Relaxed structures: R-3m KPrO2(0001) on Fm-3m CdF2(111)

2 cells of KPrO2(0001) on 2 of CdF2(111), with [11-20] along [10-1]; the film is strained by +4.3% and +4.3% in the plane and −3.0% along its normal. The learned potential PET-MAD placed the film on the substrate, for up to three pairs of terminations. DFT then relaxed up to 6 Å on each side of the interface, with the rest of the substrate held and the rest of the film rigid, and the same atoms of each slab alone.

The interface (12 Cd, 24 F, 6 K, 12 O and 6 Pr atoms), relaxed in r2SCAN+rVV10:
60
Lattice="3.8031 0 0 0 6.5872 0 0 0 50.4" pbc="T T F"
F 0.002 0.004 6.886
F 1.903 3.297 6.886
Cd 1.905 1.1 7.665
Cd 0.004 4.394 7.665
F 0.002 2.197 8.46
F 1.904 5.491 8.46
F 1.903 1.099 10.004
F 0.001 4.393 10.004
Cd 0.001 2.196 10.767
Cd 1.902 5.489 10.767
F 0 0 11.549
F 1.901 3.293 11.549
F 0 2.196 13.088
F 1.902 5.489 13.088
Cd 0 0 13.865
Cd 1.902 3.294 13.865
F 1.902 1.098 14.641
F 0 4.391 14.641
F 0 0 16.194
F 1.902 3.294 16.194
Cd 1.902 1.098 16.97
Cd 0 4.391 16.97
F 0 2.196 17.746
F 1.902 5.489 17.746
F 1.902 1.103 19.317
F 0 4.384 19.31
Cd 0.001 2.186 20.062
Cd 1.902 5.496 20.058
F 1.902 3.309 20.859
F 0 6.568 20.869
F 0 2.15 22.423
F 1.902 5.535 22.457
Cd 1.902 3.317 23.12
Cd 0.001 6.564 23.2
F 0.001 4.33 23.988
F 1.902 1.184 24.104
K 0.001 2.245 25.949
O 1.903 3.357 27.563
O 0.001 0.282 27.734
Pr 0.002 4.609 28.624
Pr 1.903 1.28 28.828
O 1.902 5.612 29.864
O 0.001 2.44 29.957
K 0 0.191 31.745
K 1.902 3.485 31.745
O 1.902 1.289 33.612
O 0 4.583 33.612
Pr 0.001 2.387 34.755
Pr 1.903 5.681 34.755
O 0.002 0.193 35.899
O 1.903 3.486 35.899
K 1.902 1.289 37.765
K 0 4.583 37.765
O 0.002 2.335 39.586
O 1.907 5.754 39.655
Pr 1.903 3.501 40.682
Pr 3.801 0.174 40.896
O 0.007 4.51 41.814
O 1.907 1.425 42.011
K 0.007 2.554 43.537

The strained slab of R-3m KPrO2(0001) alone (6 K, 12 O and 6 Pr atoms), relaxed in r2SCAN+rVV10:
24
Lattice="3.8031 0 0 0 6.5872 0 0 0 30.72" pbc="T T F"
K 3.802 2.213 6.62
O 1.9 3.325 8.086
O 3.8 0.272 8.293
Pr 3.802 4.603 9.228
Pr 1.9 1.267 9.441
O 1.9 5.594 10.435
O 3.803 2.438 10.527
K 3.802 0.186 12.352
K 1.901 3.479 12.352
O 1.901 1.284 14.218
O 3.802 4.577 14.218
Pr 3.803 2.381 15.361
Pr 1.901 5.675 15.361
O 0 0.187 16.505
O 1.902 3.481 16.505
K 1.901 1.284 18.371
K 3.802 4.577 18.371
O 0.001 2.329 20.192
O 1.906 5.749 20.262
Pr 1.902 3.496 21.289
Pr 3.8 0.169 21.502
O 0.006 4.504 22.42
O 1.905 1.42 22.618
K 0.006 2.549 24.143
